Relaxed structures from a DFT study of these cases:
- H2O adsorbed on a full inhibitor layer of trimethoxy(propyl)silane (bound by Si(nPr)(OMe)3 → SiC5H13O2* + CH2O* + ½ H2; 2.0 per nm²) on bare Mo(110)
- the reaction C5H13O2Si* + H2O → C5H14O2Si + OH* at a full inhibitor layer of trimethoxy(propyl)silane (bound by Si(nPr)(OMe)3 → SiC5H13O2* + CH2O* + ½ H2; 2.0 per nm²) on bare Mo(110)
- the reaction C5H13O2Si* + H2O → C5H14O3Si + H* at a full inhibitor layer of trimethoxy(propyl)silane (bound by Si(nPr)(OMe)3 → SiC5H13O2* + CH2O* + ½ H2; 2.0 per nm²) on bare Mo(110)

They can include metastable forms and reference structures, such as a clean host or a free molecule. Learned potentials proposed many of the starting structures, and made any amorphous part.

A slab (C18H45Mo88O9Si3), relaxed in r2SCAN+rVV10 with the first 44 atoms held:
163
Lattice="12.9631 0 0 -6.1003 11.8623 0 0 0 27.5" pbc="T T F"
Mo 6.482 0 6
Mo 9.15 0.539 6
Mo 11.819 1.078 6
Mo 1.525 1.618 6
Mo 4.194 2.157 6
Mo 6.863 2.696 6
Mo 9.532 3.235 6
Mo -0.762 3.774 6
Mo 1.906 4.314 6
Mo 4.575 4.853 6
Mo 7.244 5.392 6
Mo -3.05 5.931 6
Mo -0.381 6.47 6
Mo 2.288 7.01 6
Mo 4.957 7.549 6
Mo 7.625 8.088 6
Mo -2.669 8.627 6
Mo 0 9.166 6
Mo 2.669 9.706 6
Mo 5.338 10.245 6
Mo -4.957 10.784 6
Mo -2.288 11.323 6
Mo 0 0 8.223
Mo 2.669 0.539 8.223
Mo 5.338 1.078 8.223
Mo 8.007 1.618 8.223
Mo 10.676 2.157 8.223
Mo 0.381 2.696 8.223
Mo 3.05 3.235 8.223
Mo 5.719 3.774 8.223
Mo 8.388 4.314 8.223
Mo -1.906 4.853 8.223
Mo 0.763 5.392 8.223
Mo 3.431 5.931 8.223
Mo 6.1 6.47 8.223
Mo 8.769 7.01 8.223
Mo -1.525 7.549 8.223
Mo 1.144 8.088 8.223
Mo 3.813 8.627 8.223
Mo 6.482 9.166 8.223
Mo -3.813 9.706 8.223
Mo -1.144 10.245 8.223
Mo 1.525 10.784 8.223
Mo 4.194 11.323 8.223
Mo 4.194 2.178 10.419
Mo 7.22 5.408 10.435
Mo -0.378 6.483 10.399
Mo 2.666 9.704 10.425
Mo -4.991 10.785 10.443
Mo -2.302 11.312 10.435
Mo 0.401 11.858 10.443
Mo 9.149 0.536 10.504
Mo 11.816 1.068 10.468
Mo 1.521 1.617 10.452
Mo 6.877 2.701 10.478
Mo 9.538 3.212 10.474
Mo -0.763 3.757 10.465
Mo 1.916 4.32 10.457
Mo 4.576 4.856 10.477
Mo 9.906 5.934 10.472
Mo 2.302 7.007 10.458
Mo 4.971 7.553 10.459
Mo 7.64 8.102 10.477
Mo -2.663 8.625 10.455
Mo 0.015 9.184 10.466
Mo 5.325 10.244 10.465
Mo 5.254 1.098 12.473
Mo 0.013 0.011 12.559
Mo 2.66 0.558 12.597
Mo 0.445 2.711 12.635
Mo 3.044 3.219 12.606
Mo 8.407 4.317 12.608
Mo -1.848 4.876 12.621
Mo 0.723 5.423 12.551
Mo 6.123 6.443 12.555
Mo -1.498 7.572 12.605
Mo 1.119 8.097 12.607
Mo 3.85 8.624 12.593
Mo -3.814 9.778 12.58
Mo 4.211 11.303 12.633
Mo 7.984 1.602 12.749
Mo 10.664 2.15 12.686
Mo 5.787 3.818 12.719
Mo 3.472 5.93 12.68
Mo 8.803 6.969 12.676
Mo 6.515 9.154 12.721
Mo -1.191 10.193 12.694
Mo 1.498 10.771 12.685
C 1.535 4.173 14.303
O 2.932 4.459 14.276
O -2.768 7.631 14.272
C -2.538 9.042 14.339
O 0.222 10.583 14.363
C 1.128 9.531 14.495
H 1.01 5.159 14.552
H -3.534 9.547 14.584
H 0.617 8.538 14.658
Si 5.828 1.731 14.786
Si 9.585 3.991 14.81
O 10.327 2.419 14.889
O 5.684 3.422 14.925
O -1.943 4.935 14.862
O 6.363 8.927 14.92
O 7.52 1.506 14.994
Si 4.64 8.967 14.974
H 1.291 3.515 15.149
H -1.912 9.297 15.201
H 3.052 0.931 15.346
H 1.855 9.712 15.288
H 9.05 0.301 15.621
H -0.775 6.432 15.626
H 11.49 0.953 15.708
H 4.532 6.661 15.671
H 2.164 7.36 15.719
H -0.765 2.58 15.779
O 4.303 10.397 15.796
C 11.271 2.008 15.878
C -1.194 5.473 15.941
H 7.709 6.059 15.928
H 8.117 8.512 15.897
C 8.137 0.732 16.021
H 5.961 5.112 16.044
C 7.258 9.178 15.995
H 7.593 10.22 15.963
C 5.379 4.194 16.08
H 4.318 4.434 16.078
H -0.382 4.797 16.219
C 4.24 7.571 16.204
C 4.979 1.001 16.308
C 3.468 1.237 16.319
H -0.925 11.785 16.274
H 1.374 11.787 16.342
H 3.252 2.309 16.399
C 8.828 4.31 16.513
H 7.955 3.66 16.626
H 9.276 6.432 16.555
C 2.776 7.454 16.624
C 8.418 5.772 16.715
H -1.836 5.629 16.808
H 8.366 1.379 16.874
H 10.851 2.148 16.879
H 6.76 8.98 16.946
H 5.636 3.635 16.983
H 2.657 5.324 17.005
H 4.886 7.62 17.094
H 2.451 8.376 17.121
H 5.432 1.372 17.238
C 4.48 10.608 17.184
H 9.536 4.013 17.299
H -3.183 11.264 17.324
C 2.745 0.477 17.423
H 1.666 0.649 17.383
H 5.46 11.055 17.39
C 2.485 6.265 17.533
H 3.711 11.297 17.543
H 4.397 9.678 17.755
H 1.445 6.268 17.872
C 7.822 6.033 18.093
H 7.535 7.079 18.219
H 6.933 5.42 18.262
H 3.098 0.779 18.412
H 3.125 6.273 18.42
H 8.541 5.789 18.88

A slab (C18H47Mo88O10Si3), relaxed in r2SCAN+rVV10 with the first 44 atoms held:
166
Lattice="12.9631 0 0 -6.1003 11.8623 0 0 0 27.5" pbc="T T F"
Mo 6.482 0 6
Mo 9.15 0.539 6
Mo 11.819 1.078 6
Mo 1.525 1.618 6
Mo 4.194 2.157 6
Mo 6.863 2.696 6
Mo 9.532 3.235 6
Mo -0.762 3.774 6
Mo 1.906 4.314 6
Mo 4.575 4.853 6
Mo 7.244 5.392 6
Mo -3.05 5.931 6
Mo -0.381 6.47 6
Mo 2.288 7.01 6
Mo 4.957 7.549 6
Mo 7.625 8.088 6
Mo -2.669 8.627 6
Mo 0 9.166 6
Mo 2.669 9.706 6
Mo 5.338 10.245 6
Mo -4.957 10.784 6
Mo -2.288 11.323 6
Mo 0 0 8.223
Mo 2.669 0.539 8.223
Mo 5.338 1.078 8.223
Mo 8.007 1.618 8.223
Mo 10.676 2.157 8.223
Mo 0.381 2.696 8.223
Mo 3.05 3.235 8.223
Mo 5.719 3.774 8.223
Mo 8.388 4.314 8.223
Mo -1.906 4.853 8.223
Mo 0.763 5.392 8.223
Mo 3.431 5.931 8.223
Mo 6.1 6.47 8.223
Mo 8.769 7.01 8.223
Mo -1.525 7.549 8.223
Mo 1.144 8.088 8.223
Mo 3.813 8.627 8.223
Mo 6.482 9.166 8.223
Mo -3.813 9.706 8.223
Mo -1.144 10.245 8.223
Mo 1.525 10.784 8.223
Mo 4.194 11.323 8.223
Mo 4.196 2.17 10.419
Mo 7.225 5.408 10.447
Mo -0.382 6.484 10.397
Mo 2.666 9.701 10.427
Mo -4.984 10.796 10.432
Mo -2.299 11.315 10.435
Mo 0.4 11.853 10.446
Mo 9.147 0.533 10.498
Mo 11.817 1.071 10.463
Mo 1.525 1.624 10.451
Mo 6.875 2.694 10.469
Mo 9.535 3.21 10.472
Mo -0.762 3.76 10.465
Mo 1.918 4.322 10.456
Mo 4.581 4.857 10.476
Mo -3.051 5.933 10.466
Mo 2.303 7.007 10.461
Mo 4.967 7.548 10.463
Mo 7.63 8.095 10.494
Mo -2.673 8.62 10.46
Mo 0.012 9.182 10.464
Mo 5.326 10.245 10.467
Mo 5.26 1.102 12.488
Mo 0.714 5.429 12.547
Mo 0.023 0.034 12.558
Mo 2.654 0.563 12.598
Mo 0.45 2.725 12.637
Mo 3.055 3.224 12.607
Mo 8.453 4.252 12.59
Mo -1.859 4.881 12.619
Mo 6.106 6.393 12.602
Mo -1.524 7.576 12.601
Mo 1.119 8.096 12.603
Mo 3.851 8.622 12.612
Mo -3.819 9.794 12.582
Mo 4.197 11.307 12.627
Mo 7.984 1.59 12.75
Mo 10.687 2.127 12.669
Mo 5.785 3.792 12.707
Mo 3.484 5.928 12.68
Mo 8.775 7.015 12.712
Mo 6.493 9.223 12.661
Mo -1.198 10.198 12.695
Mo 1.498 10.764 12.688
C 1.497 4.185 14.311
O 2.896 4.479 14.269
O -2.756 7.641 14.292
C -2.527 9.052 14.345
O 0.224 10.57 14.366
O 7.308 6.726 14.526
C 1.114 9.502 14.49
H 0.965 5.165 14.568
H 0.586 8.516 14.649
H -3.527 9.555 14.582
Si 5.836 1.771 14.791
Si 9.662 3.899 14.797
O 10.422 2.345 14.9
O -1.861 4.844 14.888
O 7.524 1.52 15.001
O 5.742 3.469 14.981
H 6.984 7.575 14.978
Si 4.628 9.012 14.973
H 7.416 5.961 15.109
O 6.407 8.993 15.053
H 1.272 3.534 15.165
H -1.903 9.317 15.206
H 3.066 0.913 15.345
H 1.841 9.666 15.288
H -0.696 6.411 15.5
H 11.76 0.975 15.606
H -0.626 2.658 15.645
H 4.583 6.705 15.711
H 2.198 7.322 15.722
H 7.114 10.827 15.732
H 9.132 0.543 15.781
C 11.472 2.008 15.809
O 4.29 10.438 15.801
H 4.26 4.516 15.943
C -1.352 5.655 15.937
C 8.095 0.73 16.039
C 7.114 9.775 16.027
C 5.282 4.191 16.116
H -4.82 9.418 16.069
H 1.466 11.642 16.128
C 4.259 7.617 16.222
C 4.99 1.017 16.306
C 3.474 1.214 16.322
H 7.798 3.816 16.343
H 5.918 5.065 16.274
H -0.887 11.808 16.253
H 3.227 2.278 16.421
C 8.801 4.237 16.459
H 8.671 5.333 16.48
H -2.159 6.165 16.466
H -0.78 5.034 16.635
C 2.795 7.458 16.631
H 11.126 2.109 16.839
H 8.03 1.272 16.989
H 5.334 3.565 17.01
H 6.653 9.656 17.01
H 2.731 5.334 17.074
H 4.895 7.71 17.117
H 2.434 8.381 17.101
H 5.434 1.38 17.244
C 4.211 10.612 17.201
H -3.133 11.209 17.29
C 2.773 0.416 17.415
H 1.69 0.568 17.387
H 3.186 10.861 17.494
H 4.866 11.435 17.507
C 2.528 6.286 17.571
C 9.36 3.81 17.822
H 4.505 9.715 17.753
H 9.432 2.72 17.862
H 1.485 6.27 17.896
H 10.377 4.189 17.958
H 3.128 0.702 18.408
H 3.156 6.338 18.465
H 7.463 3.899 18.868
C 8.479 4.291 18.97
H 8.409 5.382 18.976
H 8.866 3.974 19.941

A slab (C18H47Mo88O10Si3), relaxed in r2SCAN+rVV10 with the first 44 atoms held:
166
Lattice="12.9631 0 0 -6.1003 11.8623 0 0 0 27.5" pbc="T T F"
Mo 6.482 0 6
Mo 9.15 0.539 6
Mo 11.819 1.078 6
Mo 1.525 1.618 6
Mo 4.194 2.157 6
Mo 6.863 2.696 6
Mo 9.532 3.235 6
Mo -0.762 3.774 6
Mo 1.906 4.314 6
Mo 4.575 4.853 6
Mo 7.244 5.392 6
Mo -3.05 5.931 6
Mo -0.381 6.47 6
Mo 2.288 7.01 6
Mo 4.957 7.549 6
Mo 7.625 8.088 6
Mo -2.669 8.627 6
Mo 0 9.166 6
Mo 2.669 9.706 6
Mo 5.338 10.245 6
Mo -4.957 10.784 6
Mo -2.288 11.323 6
Mo 0 0 8.223
Mo 2.669 0.539 8.223
Mo 5.338 1.078 8.223
Mo 8.007 1.618 8.223
Mo 10.676 2.157 8.223
Mo 0.381 2.696 8.223
Mo 3.05 3.235 8.223
Mo 5.719 3.774 8.223
Mo 8.388 4.314 8.223
Mo -1.906 4.853 8.223
Mo 0.763 5.392 8.223
Mo 3.431 5.931 8.223
Mo 6.1 6.47 8.223
Mo 8.769 7.01 8.223
Mo -1.525 7.549 8.223
Mo 1.144 8.088 8.223
Mo 3.813 8.627 8.223
Mo 6.482 9.166 8.223
Mo -3.813 9.706 8.223
Mo -1.144 10.245 8.223
Mo 1.525 10.784 8.223
Mo 4.194 11.323 8.223
Mo 4.195 2.171 10.415
Mo 7.224 5.408 10.448
Mo -0.384 6.482 10.398
Mo 2.667 9.7 10.426
Mo -4.982 10.798 10.431
Mo -2.3 11.313 10.432
Mo 0.402 11.851 10.441
Mo 9.148 0.536 10.501
Mo 11.819 1.074 10.464
Mo 1.526 1.625 10.452
Mo 6.877 2.695 10.47
Mo 9.537 3.21 10.476
Mo -0.762 3.76 10.467
Mo 1.918 4.322 10.458
Mo 4.58 4.856 10.477
Mo 9.91 5.929 10.469
Mo 2.302 7.006 10.461
Mo 4.966 7.55 10.461
Mo 7.629 8.096 10.491
Mo -2.673 8.618 10.457
Mo 0.012 9.178 10.464
Mo 5.326 10.248 10.467
Mo 5.269 1.088 12.473
Mo 0.026 0.039 12.563
Mo 2.66 0.563 12.6
Mo 0.45 2.724 12.641
Mo 3.056 3.222 12.607
Mo 8.432 4.253 12.601
Mo -1.863 4.879 12.626
Mo 0.717 5.423 12.552
Mo 6.096 6.393 12.599
Mo -1.528 7.573 12.604
Mo 1.121 8.091 12.603
Mo 3.85 8.627 12.609
Mo -3.818 9.791 12.576
Mo 4.199 11.313 12.621
Mo 7.981 1.589 12.749
Mo 10.684 2.142 12.679
Mo 5.784 3.786 12.712
Mo 3.492 5.926 12.686
Mo 8.772 7.023 12.707
Mo 6.494 9.231 12.655
Mo -1.193 10.19 12.688
Mo 1.499 10.759 12.687
C 1.548 4.189 14.309
O 2.949 4.464 14.284
O -2.749 7.645 14.3
C -2.523 9.055 14.341
O 0.225 10.566 14.365
O 7.294 6.749 14.485
C 1.113 9.499 14.492
H 1.03 5.18 14.556
H 0.582 8.514 14.648
H -3.525 9.56 14.57
Si 5.837 1.703 14.786
Si 9.575 3.933 14.843
O 10.366 2.381 14.882
O -1.988 4.938 14.864
O 7.528 1.499 15.021
O 5.696 3.396 14.972
H 6.998 7.599 14.954
Si 4.641 9.024 14.965
O 6.42 9.01 15.049
H 7.436 5.987 15.063
H 1.295 3.539 15.158
H -1.902 9.331 15.202
H 3.147 0.435 15.294
H 1.837 9.661 15.292
H -0.676 6.353 15.536
H 11.546 0.899 15.638
H 4.559 6.709 15.602
H 9.102 0.367 15.658
H 2.194 7.373 15.694
H 7.083 10.856 15.736
H -0.727 2.531 15.778
O 4.309 10.426 15.831
C 11.316 1.944 15.853
C -1.224 5.492 15.924
C 8.123 0.669 16.015
H 5.361 5.123 16.008
H -4.805 9.474 16.045
C 7.118 9.801 16.021
H 3.09 2.003 16.056
C 3.451 0.978 16.203
C 5.324 4.05 16.173
C 4.267 7.597 16.173
H 1.415 11.641 16.183
C 4.977 0.951 16.297
H -0.512 4.757 16.315
H -0.792 11.772 16.366
H 4.305 3.786 16.457
H 9.036 6.298 16.615
C 2.81 7.428 16.599
C 8.992 4.115 16.654
H -1.876 5.825 16.733
H 2.751 5.283 16.834
H 7.436 5.606 16.823
H 10.896 2.033 16.859
H 8.23 3.356 16.853
H 8.218 1.225 16.954
H 6.012 3.779 16.98
H 6.675 9.66 17.009
C 8.486 5.489 17.111
H 4.924 7.631 17.057
H 5.31 1.45 17.218
H 2.471 8.312 17.152
C 4.214 10.555 17.235
H 1.67 0.387 17.302
H 9.855 3.845 17.277
C 2.759 0.353 17.407
C 2.555 6.176 17.431
H 3.187 10.802 17.523
H -3.045 11.169 17.523
H 4.87 11.363 17.575
H 1.518 6.13 17.773
H 4.496 9.639 17.761
H 3.023 0.873 18.332
H 3.2 6.144 18.314
C 8.563 5.672 18.623
H 8.166 6.642 18.934
H 9.598 5.607 18.968
H 7.996 4.892 19.136

A slab (C18H45Mo88O9Si3), relaxed in r2SCAN+rVV10 with the first 44 atoms held:
163
Lattice="12.9631 0 0 -6.1003 11.8623 0 0 0 27.5" pbc="T T F"
Mo 6.482 0 6
Mo 9.15 0.539 6
Mo 11.819 1.078 6
Mo 1.525 1.618 6
Mo 4.194 2.157 6
Mo 6.863 2.696 6
Mo 9.532 3.235 6
Mo -0.762 3.774 6
Mo 1.906 4.314 6
Mo 4.575 4.853 6
Mo 7.244 5.392 6
Mo -3.05 5.931 6
Mo -0.381 6.47 6
Mo 2.288 7.01 6
Mo 4.957 7.549 6
Mo 7.625 8.088 6
Mo -2.669 8.627 6
Mo 0 9.166 6
Mo 2.669 9.706 6
Mo 5.338 10.245 6
Mo -4.957 10.784 6
Mo -2.288 11.323 6
Mo 0 0 8.223
Mo 2.669 0.539 8.223
Mo 5.338 1.078 8.223
Mo 8.007 1.618 8.223
Mo 10.676 2.157 8.223
Mo 0.381 2.696 8.223
Mo 3.05 3.235 8.223
Mo 5.719 3.774 8.223
Mo 8.388 4.314 8.223
Mo -1.906 4.853 8.223
Mo 0.763 5.392 8.223
Mo 3.431 5.931 8.223
Mo 6.1 6.47 8.223
Mo 8.769 7.01 8.223
Mo -1.525 7.549 8.223
Mo 1.144 8.088 8.223
Mo 3.813 8.627 8.223
Mo 6.482 9.166 8.223
Mo -3.813 9.706 8.223
Mo -1.144 10.245 8.223
Mo 1.525 10.784 8.223
Mo 4.194 11.323 8.223
Mo 4.194 2.177 10.418
Mo 7.219 5.408 10.435
Mo -0.378 6.483 10.398
Mo 2.667 9.704 10.426
Mo -4.99 10.785 10.442
Mo -2.302 11.313 10.435
Mo 0.401 11.858 10.443
Mo 9.148 0.537 10.504
Mo 11.816 1.067 10.469
Mo 1.52 1.617 10.451
Mo 6.877 2.7 10.478
Mo 9.538 3.212 10.476
Mo -0.762 3.757 10.466
Mo 1.915 4.32 10.457
Mo 4.577 4.856 10.477
Mo 9.906 5.935 10.472
Mo 2.302 7.007 10.459
Mo 4.971 7.553 10.459
Mo 7.639 8.102 10.475
Mo -2.664 8.625 10.456
Mo 0.015 9.183 10.466
Mo 5.325 10.243 10.466
Mo 5.254 1.098 12.474
Mo 0.722 5.424 12.55
Mo 0.013 0.013 12.559
Mo 2.66 0.558 12.597
Mo 0.445 2.712 12.635
Mo 3.045 3.219 12.604
Mo 8.407 4.319 12.606
Mo -1.849 4.878 12.62
Mo 6.123 6.445 12.554
Mo -1.499 7.573 12.606
Mo 1.12 8.097 12.607
Mo 3.849 8.624 12.595
Mo -3.816 9.776 12.58
Mo 4.21 11.304 12.634
Mo 7.984 1.602 12.749
Mo 10.662 2.151 12.685
Mo 5.786 3.818 12.718
Mo 3.47 5.93 12.68
Mo 8.803 6.968 12.676
Mo 6.515 9.156 12.719
Mo -1.19 10.192 12.693
Mo 1.497 10.771 12.685
C 1.525 4.169 14.302
O 2.923 4.458 14.273
O -2.768 7.633 14.273
C -2.536 9.044 14.339
O 0.224 10.582 14.364
C 1.13 9.531 14.496
H 1 5.154 14.554
H -3.53 9.551 14.586
H 0.62 8.538 14.658
Si 5.827 1.735 14.787
Si 9.584 3.997 14.808
O 10.323 2.424 14.89
O 5.691 3.427 14.925
O -1.94 4.936 14.862
O 6.367 8.936 14.922
O 7.518 1.507 14.992
Si 4.643 8.974 14.975
H 1.284 3.51 15.146
H -1.908 9.298 15.2
H 3.048 0.969 15.35
H 1.857 9.711 15.289
H 9.047 0.303 15.623
H -0.764 6.431 15.618
H 11.485 0.96 15.715
H 4.538 6.668 15.663
H 2.168 7.364 15.744
H -0.765 2.585 15.773
O 4.305 10.404 15.798
C 11.27 2.016 15.879
C -1.199 5.482 15.942
H 7.703 6.068 15.9
H 8.118 8.568 15.922
H 7.584 10.274 15.925
C 8.134 0.735 16.022
H 5.957 5.116 16.049
C 7.254 9.232 15.992
C 5.372 4.2 16.076
H 4.313 4.443 16.058
H -0.397 4.801 16.24
C 4.251 7.576 16.204
C 4.977 1.009 16.31
C 3.467 1.257 16.326
H -0.936 11.792 16.27
H 1.371 11.791 16.345
H 3.261 2.33 16.423
C 8.82 4.325 16.506
H 9.262 6.449 16.54
H 7.949 3.672 16.62
C 2.792 7.456 16.641
C 8.404 5.788 16.696
H -1.85 5.659 16.799
H 8.363 1.385 16.874
H 10.854 2.164 16.88
H 6.753 9.065 16.947
H 5.615 3.639 16.982
H 2.671 5.324 17.013
H 4.908 7.621 17.085
H 2.472 8.377 17.144
H 5.436 1.372 17.239
C 4.464 10.61 17.189
H 9.526 4.035 17.297
H -3.195 11.275 17.308
C 2.74 0.488 17.421
H 1.661 0.667 17.382
H 5.422 11.096 17.404
C 2.517 6.263 17.551
H 3.663 11.261 17.55
H 4.418 9.673 17.752
H 1.487 6.27 17.916
C 7.794 6.058 18.066
H 6.898 5.453 18.228
H 7.513 7.107 18.183
H 3.094 0.775 18.414
H 3.182 6.264 18.419
H 8.502 5.813 18.862

A slab (C18H45Mo88O9Si3), relaxed in r2SCAN+rVV10 with the first 44 atoms held:
163
Lattice="12.9631 0 0 -6.1003 11.8623 0 0 0 27.5" pbc="T T F"
Mo 6.482 0 6
Mo 9.15 0.539 6
Mo 11.819 1.078 6
Mo 1.525 1.618 6
Mo 4.194 2.157 6
Mo 6.863 2.696 6
Mo 9.532 3.235 6
Mo -0.762 3.774 6
Mo 1.906 4.314 6
Mo 4.575 4.853 6
Mo 7.244 5.392 6
Mo -3.05 5.931 6
Mo -0.381 6.47 6
Mo 2.288 7.01 6
Mo 4.957 7.549 6
Mo 7.625 8.088 6
Mo -2.669 8.627 6
Mo 0 9.166 6
Mo 2.669 9.706 6
Mo 5.338 10.245 6
Mo -4.957 10.784 6
Mo -2.288 11.323 6
Mo 0 0 8.223
Mo 2.669 0.539 8.223
Mo 5.338 1.078 8.223
Mo 8.007 1.618 8.223
Mo 10.676 2.157 8.223
Mo 0.381 2.696 8.223
Mo 3.05 3.235 8.223
Mo 5.719 3.774 8.223
Mo 8.388 4.314 8.223
Mo -1.906 4.853 8.223
Mo 0.763 5.392 8.223
Mo 3.431 5.931 8.223
Mo 6.1 6.47 8.223
Mo 8.769 7.01 8.223
Mo -1.525 7.549 8.223
Mo 1.144 8.088 8.223
Mo 3.813 8.627 8.223
Mo 6.482 9.166 8.223
Mo -3.813 9.706 8.223
Mo -1.144 10.245 8.223
Mo 1.525 10.784 8.223
Mo 4.194 11.323 8.223
Mo 4.195 2.177 10.419
Mo 7.22 5.408 10.435
Mo -0.378 6.483 10.399
Mo 2.667 9.704 10.426
Mo -4.99 10.785 10.442
Mo -2.302 11.312 10.435
Mo 0.401 11.858 10.443
Mo 9.148 0.537 10.504
Mo 11.816 1.068 10.469
Mo 1.521 1.617 10.452
Mo 6.877 2.701 10.478
Mo 9.538 3.212 10.475
Mo -0.762 3.757 10.465
Mo 1.916 4.32 10.458
Mo 4.576 4.856 10.477
Mo 9.906 5.935 10.472
Mo 2.302 7.007 10.458
Mo 4.971 7.553 10.458
Mo 7.639 8.102 10.474
Mo -2.664 8.625 10.456
Mo 0.015 9.184 10.466
Mo 5.325 10.243 10.465
Mo 5.254 1.098 12.474
Mo 0.014 0.013 12.559
Mo 2.66 0.558 12.597
Mo 0.445 2.711 12.635
Mo 3.045 3.22 12.606
Mo 8.408 4.319 12.608
Mo -1.847 4.876 12.621
Mo 0.723 5.424 12.551
Mo 6.124 6.444 12.554
Mo -1.498 7.573 12.606
Mo 1.12 8.097 12.608
Mo 3.85 8.625 12.595
Mo -3.815 9.776 12.579
Mo 4.21 11.304 12.633
Mo 7.984 1.602 12.749
Mo 10.663 2.15 12.687
Mo 5.787 3.818 12.719
Mo 3.472 5.93 12.68
Mo 8.804 6.968 12.678
Mo 6.513 9.153 12.721
Mo -1.191 10.192 12.694
Mo 1.498 10.771 12.686
C 1.533 4.171 14.303
O 2.93 4.459 14.276
O -2.767 7.631 14.274
C -2.538 9.043 14.339
O 0.223 10.582 14.364
C 1.129 9.531 14.496
H 1.007 5.157 14.552
H -3.533 9.548 14.585
H 0.618 8.537 14.658
Si 5.828 1.735 14.786
Si 9.585 3.996 14.81
O 10.325 2.422 14.891
O 5.689 3.426 14.926
O -1.94 4.937 14.862
O 6.366 8.946 14.921
O 7.52 1.508 14.994
Si 4.643 8.974 14.974
H 1.29 3.514 15.149
H -1.91 9.299 15.2
H 1.856 9.711 15.289
H 3.046 0.959 15.35
H 9.051 0.308 15.627
H -0.767 6.434 15.616
H 11.494 0.96 15.708
H 4.536 6.665 15.659
H 2.168 7.37 15.737
H -0.765 2.59 15.778
O 4.298 10.401 15.8
C 11.273 2.015 15.878
C -1.195 5.483 15.939
H 7.703 6.063 15.915
H 8.114 8.536 15.912
H 7.601 10.248 15.946
C 8.134 0.735 16.024
H 5.955 5.114 16.05
C 7.259 9.209 15.994
C 5.374 4.195 16.08
H 4.313 4.434 16.072
H -0.389 4.804 16.231
C 4.252 7.573 16.2
C 4.977 1.005 16.306
C 3.468 1.254 16.323
H -0.935 11.789 16.266
H 1.373 11.787 16.34
H 3.261 2.327 16.414
C 8.826 4.32 16.511
H 9.266 6.444 16.545
H 7.956 3.667 16.627
C 2.791 7.456 16.635
C 8.41 5.782 16.706
H -1.842 5.653 16.801
H 8.357 1.382 16.879
H 10.854 2.154 16.88
H 6.755 9.032 16.948
H 5.627 3.635 16.984
H 2.66 5.323 16.998
H 4.907 7.615 17.083
H 2.474 8.376 17.142
H 5.436 1.367 17.237
C 4.466 10.607 17.19
H 9.535 4.03 17.299
H -3.193 11.278 17.318
C 2.743 0.492 17.425
H 1.664 0.671 17.388
H 5.422 11.1 17.398
C 2.51 6.26 17.539
H 3.663 11.252 17.558
H 4.431 9.669 17.753
H 1.478 6.27 17.903
C 7.808 6.048 18.08
H 6.919 5.436 18.249
H 7.519 7.095 18.199
H 3.1 0.785 18.415
H 3.173 6.254 18.409
H 8.524 5.81 18.872
